Relaxed structures from a DFT study of these cases:
- HfCl4 adsorbed on a full inhibitor layer of acetylacetone (enol) (bound by Hacac + OH* → C5H7O2* + H2O; 3.6 per nm²), less one molecule per cell, on amorphous Al2O3 with 7.2 OH per nm²
- the reaction [C5H7O2]* + HfCl4 → Cl* + [C5H7O2]HfCl3* at a full inhibitor layer of acetylacetone (enol) (bound by Hacac + OH* → C5H7O2* + H2O; 3.6 per nm²), less one molecule per cell, on amorphous Al2O3 with 7.2 OH per nm²
- the reaction O-H* + HfCl4 → O-HfCl3* + HCl at a full inhibitor layer of acetylacetone (enol) (bound by Hacac + OH* → C5H7O2* + H2O; 3.6 per nm²) on amorphous Al2O3 with 7.2 OH per nm²
- the reaction O-H* + HfCl4 → O-HfCl3* + HCl at a full inhibitor layer of acetylacetone (enol) (bound by Hacac + OH* → C5H7O2* + H2O; 3.6 per nm²), less one molecule per cell, on amorphous Al2O3 with 7.2 OH per nm²
- the reaction [C5H7O2]* + HfCl4 → Cl* + [C5H7O2]HfCl3* at a full inhibitor layer of acetylacetone (enol) (bound by Hacac + OH* → C5H7O2* + H2O; 3.6 per nm²) on amorphous Al2O3 with 7.2 OH per nm²
- HfCl4 adsorbed on a full inhibitor layer of acetylacetone (enol) (bound by Hacac + OH* → C5H7O2* + H2O; 3.6 per nm²) on amorphous Al2O3 with 7.2 OH per nm²

They can include metastable forms and reference structures, such as a clean host or a free molecule. Learned potentials proposed many of the starting structures, and made any amorphous part.

A slab (Al36C15H32O64), relaxed in r2SCAN+rVV10 with the first 52 atoms held:
147
Lattice="10.3634 0 0 -0.0736 10.699 0 0 0 30" pbc="T T F"
H 0.559 4.656 6
H 9.607 0.713 6.199
H 5.632 10.403 6.731
O 0.467 5.129 6.829
O 9.748 10.666 6.761
H 9.216 6.821 7.071
O 5.081 10.394 7.52
H 5.85 3.325 7.611
H 1.074 0.032 7.696
O 8.667 6.339 7.703
O 9.895 2.857 7.856
O 7.309 9.059 7.923
O 7.394 1.112 8.008
O 5.21 2.731 8.013
O 2.407 3.369 8.13
Al 9.449 4.684 8.081
Al 1.776 5.05 8.104
O 2.843 6.349 8.106
Al 8.641 10.293 8.097
O 1.708 0.529 8.281
Al 1.059 2.227 8.485
Al 5.694 1.061 8.626
O 7.882 4.029 8.639
O 9.609 8.793 8.656
Al 8.473 2.212 8.85
Al 5.698 9.097 8.78
Al 8.071 7.672 8.858
O 3.776 9.044 9.201
Al 3.864 3.176 9.336
O 0.419 4.942 9.326
O 9.387 0.712 9.424
Al 3.141 7.388 9.432
O 4.031 1.361 9.509
O 6.329 7.542 9.528
Al 2.936 10.63 9.5
O 5.972 10.427 9.972
Al 6.879 4.149 10.114
O 0.801 2.328 10.245
O 5.134 4.168 10.174
Al 10.305 8.272 10.16
O 1.593 7.613 10.329
O 9.011 7.104 10.36
O 7.605 2.534 10.503
O 2.728 4.054 10.619
Al 0.226 0.58 10.739
O 4.096 6.629 10.674
Al 0.954 4.024 10.781
O 1.936 10.629 10.955
O 7.274 5.504 11.122
Al 5.875 6.843 11.183
O 9.971 9.604 11.252
Al 4.009 4.947 11.604
Al 5.901 10.114 11.639
Al 8.884 5.952 11.721
O 10.025 4.574 11.917
Al 8.028 1.829 12.083
Al 2.003 7.263 12.069
O 9.714 1.263 12.226
O 6.43 8.445 12.195
O 4.392 10.482 12.499
O 6.835 0.622 12.558
O 2.496 5.649 12.552
O 5.228 5.988 12.619
O 0.266 7.399 12.615
O 4.557 3.531 12.72
Al 2.547 10.395 12.686
Al 10.097 9.103 12.894
O 2.718 8.539 13.069
O 7.734 3.163 13.189
O 2.355 1.366 13.381
O 8.616 5.921 13.593
O 0.837 10.224 13.578
Al 6.059 3.288 13.74
Al 0.323 1.194 13.767
Al 3.531 2.566 13.804
Al 9.585 4.313 13.779
Al 7.128 8.45 13.879
Al 5.394 0.212 14.006
O 0.361 2.955 14.029
O 8.883 8.524 14.018
Al 2.307 5.319 14.279
Al 5.171 6.113 14.323
Al 10.014 6.99 14.389
O 5.09 1.88 14.47
H 1.205 3.241 14.486
O 0.591 5.486 14.501
O 6.717 9.973 14.695
O 2.734 3.743 14.797
O 6.049 4.655 14.847
O 6.537 7.116 14.84
O 3.517 6.555 14.873
Al 2.896 8.313 14.933
O 4.016 9.882 14.943
O 9.364 1.019 15.079
O 1.002 8.067 15.141
Al 7.573 5.564 15.33
O 8.743 4.142 15.442
H 0.635 8.824 15.618
Al 7.946 0.062 15.81
H 4.174 9.881 15.902
O 7.363 1.775 16.055
Al 9.061 2.547 16.108
O 9.116 6.634 16.089
O 0.522 2.526 16.606
H 6.661 1.981 16.674
O 3.084 8.491 16.741
O 9.118 9.832 16.832
H 3.034 2.849 16.949
H 0.99 5.153 16.886
H 1.284 6.885 16.956
O 6.822 5.679 17.073
H 2.767 1.127 17.151
C 9.614 6.232 17.235
H 3.306 7.654 17.152
O 6.564 10.339 17.212
C 0.717 6.077 17.41
C 2.597 2.104 17.619
C 1.124 2.333 17.706
H 0.79 8.802 17.927
O 8.689 2.66 17.978
C 9.103 9.457 18.062
C 7.408 5.743 18.186
C 8.795 5.91 18.303
C 6.702 9.793 18.345
H 0.964 5.972 18.465
H 4.682 9.175 18.538
H 3.078 2.116 18.596
C 0.075 9.164 18.666
C 7.948 9.376 18.835
C 0.451 2.315 18.937
C 9.434 2.488 19.001
H 0.474 10.111 19.046
C 5.455 9.637 19.16
H 9.262 5.734 19.261
H 6.036 4.632 19.369
C 6.543 5.599 19.4
H 5.766 6.366 19.359
H 5.081 10.629 19.431
H 0 8.468 19.501
H 1.011 2.16 19.848
H 8.02 8.975 19.836
H 5.619 9.059 20.068
H 7.988 1.658 20.309
C 8.723 2.467 20.32
H 7.102 5.698 20.329
H 8.171 3.401 20.445
H 9.402 2.328 21.158
